Relaxed point defects in Sc6MoO12 (R-3)

Each is one defect in a periodic cell, named by the atoms that it adds and removes. Nearby atoms may have rearranged, and its site needn't be the most stable one. Unless it was free, the lattice is the bulk crystal's, which may come from another functional.

One O vacancy (Mo6O71Sc36, net moment 2 μB), relaxed in r2SCAN:
113
Lattice="0 -10.6561 -2.9098 -9.2285 -26.6404 -2.9098 -9.2285 -10.6561 -11.6392" pbc="T T T"
O -17.324 -41.097 -15.086
Sc -16.284 -42.893 -14.789
Sc -15.116 -36.394 -14.777
Sc -14.726 -32.641 -14.823
Sc -15.981 -39.698 -14.335
O -14.964 -41.508 -14.026
O -14.581 -38.254 -14.034
O -17.498 -36.025 -13.503
O -13.195 -30.727 -13.475
O -15.462 -29.067 -13.527
O -12.924 -28.013 -13.49
O -10.817 -21.11 -13.508
O -14.829 -35.923 -12.674
O -12.264 -34.821 -12.717
O -14.491 -33.165 -12.729
O -10.351 -27.905 -12.745
O -9.837 -25.031 -12.631
O -11.073 -31.698 -12.164
O -13.034 -25.715 -12.158
O -12.759 -22.386 -12.205
O -8.441 -17.72 -12.18
Sc -14.745 -37.993 -11.88
Sc -11.696 -24.199 -11.899
Sc -10.53 -17.671 -11.927
Sc -10.031 -13.932 -11.833
Mo -13.852 -34.62 -11.67
Mo -9.253 -26.643 -11.645
Sc -12.958 -31.235 -11.356
Sc -12.464 -27.589 -11.399
Sc -8.461 -23.381 -11.446
Sc -11.391 -21.016 -11.398
Sc -7.891 -19.601 -11.433
O -10.013 -19.538 -11.172
O -10.391 -22.796 -11.104
O -11.772 -29.519 -10.923
O -12.817 -33.269 -10.658
O -13.173 -36.012 -10.579
O -10.818 -26.46 -10.575
O -8.63 -12.148 -10.648
O -7.658 -16.28 -9.748
O -12.146 -40.269 -9.637
O -8.111 -19.77 -9.366
O -11.147 -37.135 -9.288
O -8.518 -23.032 -9.316
O -6.541 -13.12 -9.303
O -13.198 -30.985 -9.241
O -12.768 -27.724 -9.234
Sc -10.025 -19.169 -9.113
Sc -10.579 -23 -8.975
Sc -7.085 -21.614 -9.032
Sc -6.044 -15.05 -8.928
Sc -11.878 -29.521 -8.79
Sc -12.616 -32.871 -8.576
Sc -8.343 -28.515 -8.518
Sc -11.388 -26.365 -8.509
Sc -7.925 -24.851 -8.512
Sc -6.825 -18.373 -8.481
O -11.963 -34.8 -8.243
O -10.355 -28.23 -8.229
O -10.021 -24.9 -8.207
O -5.77 -20.177 -8.172
O -5.42 -16.903 -8.188
O -7.384 -10.88 -8.24
O -10.806 -31.465 -8.137
O -6.374 -23.608 -7.699
O -8.741 -17.751 -7.716
O -8.162 -14.7 -7.697
O -6.168 -7.763 -7.682
O -7.868 -21.242 -7.008
O -9.858 -35.777 -6.879
O -10.099 -22.621 -6.868
O -5.232 -11.715 -6.876
O -5.599 -14.546 -6.843
O -8.441 -28.367 -6.379
O -8.118 -25.112 -6.322
O -6.476 -18.386 -6.336
Sc -10.514 -28.401 -6.082
Sc -10.109 -24.728 -6.096
Sc -5.901 -20.299 -6.062
Sc -7.065 -26.938 -6.047
Sc -5.404 -16.558 -6.042
Mo -9.245 -37.292 -5.84
Mo -4.663 -13.275 -5.77
Mo -9.131 -21.474 -5.725
Sc -7.887 -30.23 -5.591
Sc -6.665 -23.828 -5.605
Sc -3.829 -10.004 -5.615
Sc -8.375 -34.007 -5.516
O -9.939 -30.228 -5.273
O -5.695 -25.561 -5.278
O -5.455 -22.205 -5.33
O -7.31 -16.122 -5.28
O -8.342 -19.968 -4.896
O -3.679 -12.003 -4.753
O -8.507 -22.799 -4.726
O -4.058 -14.878 -4.732
O -7.634 -26.813 -3.959
O -3.044 -18.798 -4.007
O -5.253 -17.203 -3.991
O -0.976 -11.907 -3.995
O -5.632 -19.936 -3.929
O -3.423 -6.328 -3.553
O -1.875 -15.735 -3.464
O -6.492 -23.812 -3.448
O -3.843 -9.667 -3.449
Sc -2.452 -8.175 -3.22
Mo -4.605 -18.628 -2.922
Sc -3.726 -15.298 -2.669
Sc -3.324 -11.54 -2.681
Sc -2.218 -4.899 -2.647
O -7.363 -21.516 -2.397
O -2.727 -13.473 -2.388
O -1.093 -6.795 -2.434
